Relaxed surfaces of SbGaO4 (Cmmm)

Miller indices refer to the conventional cell with roughly a = 6.4 Å, b = 6.6 Å, c = 3.1 Å. A slab's termination, or an adsorbate's site, needn't be the most stable one. Unless it was free, the lattice is the bulk crystal's, which may come from another functional.

A (010) slab (5 Ga, 20 O and 5 Sb atoms), relaxed in LDA:
30
Lattice="3.0562 0 0 0 6.3324 0 0 0 29.9367" pbc="T T F"
O 1.528 0 7.086
Sb 0 0 8.294
O 0 1.988 8.324
O 0 4.344 8.324
Ga 1.528 3.166 8.545
O 1.528 0 9.664
O 1.528 3.166 10.446
Ga 1.528 0 11.635
O 0 1.225 11.691
Sb 0 3.166 11.736
O 0 5.107 11.691
O 1.528 3.166 12.998
O 1.528 0 13.674
Sb 0 0 14.968
O 0 1.952 14.968
Ga 1.528 3.166 14.968
O 0 4.381 14.968
O 1.528 0 16.262
O 1.528 3.166 16.939
O 0 1.225 18.246
Sb 0 3.166 18.201
O 0 5.107 18.246
Ga 1.528 0 18.302
O 1.528 3.166 19.491
O 1.528 0 20.272
Ga 1.528 3.166 21.392
Sb 0 0 21.643
O 0 1.988 21.613
O 0 4.344 21.613
O 1.528 0 22.85

A (111) slab (5 Ga, 20 O and 5 Sb atoms), relaxed in LDA:
30
Lattice="4.5531 0 0 0.1497 5.4817 0 0 0 25.9897" pbc="T T F"
O 3.1 1.177 7.146
O 3.777 3.88 7.079
Sb 4.476 5.405 7.942
Ga 2.555 2.75 7.976
O 0.862 1.568 8.631
O 1.489 4.326 8.595
O 3.167 2.871 9.747
O 3.607 0.09 9.765
Sb 4.58 1.707 10.437
Ga 2.307 4.456 10.466
O 1.361 0.55 11.237
O 0.902 3.323 11.205
O 3.661 1.8 12.22
O 3.165 4.549 12.243
Ga 2.202 0.667 12.995
Sb 4.553 3.408 12.995
O 1.388 2.266 13.747
O 0.893 5.015 13.77
O 3.043 0.784 14.753
O 3.651 3.493 14.784
Ga 2.246 2.359 15.524
Sb 4.527 5.109 15.553
O 0.797 1.244 16.225
O 1.386 3.945 16.243
O 3.064 2.49 17.395
O 3.691 5.248 17.358
Sb 0.077 1.411 18.048
Ga 1.999 4.066 18.014
O 1.303 0.157 18.843
O 0.776 2.936 18.911

A (311) slab (7 Ga, 28 O and 7 Sb atoms), relaxed in LDA:
42
Lattice="5.4838 0 0 2.2015 6.8789 0 0 0 27.451" pbc="T T F"
O 0.871 0.057 7.136
O 6.66 4.832 8.09
Sb 2.109 6.462 8.569
O 2.715 2.333 8.756
Ga 1.177 3.214 8.903
O 5.373 1.893 9.097
O 6.016 6.814 9.787
Sb 3.801 1.902 10.239
O 3.293 6.374 10.176
Ga 4.901 5.389 10.537
O 6.325 4.129 10.572
O 3.686 3.851 10.861
O 2.153 1.872 11.486
O 4.871 1.537 11.867
Ga 0.918 0.394 11.973
Sb 2.089 3.773 12.066
O 4.684 6.117 12.23
O 1.962 5.727 12.522
O 5.934 3.781 13.227
O 3.213 3.438 13.621
Ga 4.757 2.269 13.726
Sb 5.858 5.709 13.726
O 0.817 1.101 13.83
O 3.58 0.758 14.224
O 4.27 5.691 14.929
O 7.031 5.301 15.221
Sb 1.941 0.766 15.385
Ga 3.112 4.145 15.478
O 4.643 3.002 15.584
O 1.877 2.667 15.965
O 0.345 0.688 16.59
O 3.188 0.41 16.879
Ga 6.815 6.028 16.914
Sb 5.713 2.637 17.212
O 2.939 5.043 17.275
O 5.699 4.604 17.664
O 4.141 2.646 18.354
Ga 2.853 1.324 18.548
O 1.315 2.206 18.695
Sb 4.123 4.955 18.882
O 5.055 6.586 19.361
O 3.159 4.481 20.315

A (110) slab (6 Ga, 24 O and 6 Sb atoms), relaxed in LDA:
36
Lattice="4.5531 0 0 0 6.1124 0 0 0 27.9321" pbc="T T F"
O 1.178 3.115 7.879
O 1.178 6.054 7.879
Ga 1.909 1.528 7.988
O 3.62 1.528 8.489
O 3.513 4.584 8.607
Sb 4.516 3.13 9.382
Sb 4.516 6.038 9.382
O 1.02 1.528 10.121
O 0.951 4.584 10.334
O 3.234 0.033 10.847
O 3.234 3.023 10.847
Ga 2.346 1.528 11.7
Ga 2.358 4.584 11.679
O 1.482 0.011 12.542
O 1.482 3.045 12.542
O 3.76 1.528 13.105
O 3.763 4.584 13.082
Sb 0.15 0 13.966
Sb 0.15 3.056 13.966
O 1.093 4.584 14.827
O 1.09 1.528 14.85
O 3.371 3.067 15.39
O 3.371 6.102 15.39
Ga 2.507 4.584 16.232
Ga 2.495 1.528 16.253
O 1.619 3.089 17.085
O 1.619 6.079 17.085
O 3.902 1.528 17.598
O 3.832 4.584 17.811
Sb 0.337 0.074 18.55
Sb 0.337 2.982 18.55
O 1.34 1.528 19.325
O 1.232 4.584 19.443
Ga 2.944 4.584 19.944
O 3.675 0.058 20.053
O 3.675 2.998 20.053

A (401) slab (16 Ga, 64 O and 16 Sb atoms), relaxed in LDA:
96
Lattice="7.6219 0 0 2.0031 11.8208 0 0 0 25.5256" pbc="T T F"
O 8.19 4.706 7.13
O 7.188 5.689 7.116
Sb 2.096 10.583 7.296
O 0.963 1.843 7.518
O 6.589 10.326 7.479
O 4.002 11.242 7.624
O 5.561 7.725 7.706
Ga 5.03 9.469 7.967
Ga 7.523 3.244 8.055
O 5.796 2.825 8.168
O 3.009 8.98 8.159
Sb 7.14 7.092 8.519
Sb 2.349 1.12 8.584
O 8.942 11.433 8.845
O 4.009 5.44 8.925
O 4.225 0.696 9.077
O 3.093 2.924 9.055
O 1.468 6.543 9.061
O 8.045 8.824 9.074
Ga 7.112 10.735 9.178
Ga 2.364 4.813 9.359
O 8.271 3.927 9.657
O 5.397 9.904 9.746
Sb 4.897 2.448 9.816
Sb 2.13 8.222 9.882
O 1.618 0.762 10.293
O 6.492 6.628 10.258
O 6.695 1.777 10.573
Ga 4.712 5.861 10.569
O 3.902 7.703 10.569
O 5.613 4.085 10.701
O 2.733 9.973 10.697
Ga 9.523 11.786 10.689
O 7.786 11.011 10.967
O 2.957 5.077 11.142
Sb 7.37 3.476 11.374
Sb 4.521 9.415 11.402
O 4.079 1.959 11.593
O 8.912 7.822 11.632
O 6.339 8.822 12.01
Ga 2.382 1.128 12.123
O 1.509 2.903 12.109
O 7.995 5.215 12.137
Ga 7.181 7.03 12.079
O 5.199 11.166 12.087
O 0.625 0.347 12.438
O 5.421 6.263 12.399
Sb 7.009 10.572 12.694
Sb 2.167 4.658 12.832
O 6.549 3.063 13.088
O 3.755 8.967 13.127
O 5.664 0.507 13.417
Ga 4.791 2.281 13.403
O 3.977 4.064 13.438
Ga 1.995 8.2 13.446
O 8.803 10.016 13.389
O 2.837 6.408 13.516
O 3.095 1.451 13.932
O 7.886 7.409 13.894
Sb 4.655 5.815 14.124
Sb 9.428 11.754 14.152
O 6.22 10.153 14.383
O 1.39 4.219 14.559
Ga 7.275 3.445 14.837
O 6.443 5.257 14.828
O 3.563 11.145 14.825
O 0.478 1.632 14.953
O 5.274 7.528 14.957
Ga 4.464 9.37 14.957
O 5.555 2.648 15.233
O 2.684 8.602 15.268
Sb 7.047 7.008 15.644
Sb 2.276 0.961 15.709
O 3.779 5.326 15.78
O 8.527 11.303 15.868
Ga 6.812 10.418 16.167
Ga 2.064 4.496 16.347
O 2.948 2.714 16.449
O 4.081 0.486 16.47
O 1.132 6.406 16.451
O 7.708 8.688 16.465
O 5.168 9.79 16.6
O 7.856 3.797 16.681
Sb 4.824 2.289 16.941
Sb 2.036 8.138 17.007
O 1.377 0.585 17.357
O 6.168 6.25 17.367
Ga 7.272 0.166 17.47
Ga 4.146 5.761 17.559
O 3.616 7.505 17.82
O 5.174 3.988 17.902
O 6.211 1.567 18.007
O 2.587 4.905 18.046
Sb 7.08 4.647 18.23
O 1.988 9.542 18.41
O 8.608 10.524 18.395

A (421) slab (16 Ga, 64 O and 16 Sb atoms), relaxed in LDA:
96
Lattice="8.9547 0 0 -0.6102 10.9505 0 0 0 24.6125" pbc="T T F"
O 6.828 0.878 6.839
O 2.128 6.37 6.817
O 1.827 0.651 6.891
Sb 8.661 0.207 7.091
O 6.144 7.877 7.414
O 4.431 4.848 8.035
Ga 5.493 0.746 8.051
Ga 5.136 6.517 8.075
O -0.211 7.365 8.067
O 3.774 10.314 8.149
O 0.081 1.815 8.25
O 4.118 2.092 8.318
Sb 2.099 1.732 8.426
Sb 1.622 7.185 8.402
O 3.663 7.545 8.603
O 8.164 10.004 8.662
O 8.623 4.361 8.805
Ga 7.294 8.202 8.883
Ga 7.743 2.808 9.307
O 2.232 3.475 9.323
O 6.592 1.239 9.494
O 6.291 6.619 9.545
O 1.799 8.94 9.458
Sb 4.211 3.716 9.585
Sb 3.785 9.162 9.686
O 5.803 9.373 9.826
O 6.186 3.824 9.897
O 2.1 0.656 9.983
O 1.776 6.127 10.007
Ga 0.699 4.587 10.337
Ga 0.403 10.011 10.308
O 8.291 8.463 10.629
O 8.765 2.894 10.847
O 4.269 5.275 10.862
O 3.967 10.778 10.892
Sb 6.251 5.463 11.068
Sb 5.953 10.923 11.052
O 8.548 0.164 11.171
O 4.157 2.543 11.211
O 8.228 5.679 11.169
O 3.811 8.013 11.31
Ga 3.156 0.91 11.681
Ga 2.833 6.374 11.682
O 1.806 4.746 11.958
O 1.479 10.237 11.962
O 6.691 1.602 12.213
O 6.324 7.129 12.179
Sb 8.309 7.361 12.216
Sb 8.686 1.741 12.396
O 1.716 1.973 12.433
O 1.348 7.5 12.4
O 6.234 4.356 12.654
O 5.95 9.816 12.651
Ga 5.206 2.728 12.93
Ga 4.884 8.192 12.931
O 4.228 1.09 13.302
O -0.189 3.423 13.443
O 3.882 6.56 13.401
O 8.446 8.938 13.441
Sb 1.788 3.639 13.544
Sb 1.476 9.129 13.561
O 3.462 9.274 13.72
O 3.77 3.827 13.75
O 8.23 6.208 13.765
O 8.703 0.639 13.983
Ga 7.34 4.515 14.276
Ga 7.026 10.041 14.305
O 6.263 2.975 14.606
O 5.939 8.446 14.629
O 1.853 5.278 14.715
O 1.626 10.679 14.787
Sb 3.644 10.89 14.926
Sb 3.828 5.386 15.028
O 1.749 2.483 15.068
O 1.448 7.863 15.118
O 6.241 0.162 15.155
O 5.808 5.627 15.29
Ga 0.297 6.294 15.306
Ga 0.745 0.9 15.73
O 8.371 4.741 15.807
O 4.376 1.557 16.009
O 8.22 10.049 15.95
Sb 6.417 1.917 16.21
Sb 5.941 7.37 16.187
O 3.921 7.01 16.294
O 7.958 7.287 16.363
O 8.25 1.737 16.546
Ga 2.903 2.585 16.537
O 3.656 9.739 16.463
O 3.609 4.254 16.578
Ga 2.546 8.356 16.561
O 1.895 1.225 17.199
Sb 8.333 8.895 17.522
O 6.212 8.451 17.722
O 5.911 2.732 17.796
O 1.212 8.224 17.773

A (131) slab (6 Ga, 24 O and 6 Sb atoms), relaxed in LDA:
36
Lattice="5.4838 0 0 -1.9529 6.7547 0 0 0 23.8798" pbc="T T F"
O 4.445 1.712 7.085
O 1.579 1.064 7.559
O 1.971 5.67 7.666
Sb 5.361 0.102 7.771
Ga -0.891 3.313 7.924
O -0.817 5.205 7.956
O 0.706 3.43 8.837
Ga 0.848 5.329 9.172
Sb 1.737 1.837 9.348
O 3.316 3.051 9.256
O 0.063 0.752 9.618
O 2.848 0.359 9.91
O 2.269 5.254 10.565
O -0.471 4.899 10.875
Ga 4.378 0.358 11.144
O 1.792 2.568 11.214
Sb 3.378 3.77 11.151
O 4.511 2.255 11.611
O 0.474 0.366 12.269
O 3.194 0.053 12.666
Ga 0.607 2.264 12.736
Sb -0.346 5.606 12.729
O 3.504 4.477 13.005
O 0.764 4.122 13.315
O 2.137 2.263 13.97
O 4.922 1.869 14.261
Sb 3.248 0.784 14.532
O -0.283 6.325 14.624
Ga 2.185 4.047 14.708
O 2.327 5.946 15.043
O 3.849 4.171 15.924
Ga -1.56 6.063 15.956
Sb -0.375 2.52 16.109
O 1.062 3.707 16.213
O 3.406 1.558 16.321
O 0.541 0.91 16.795
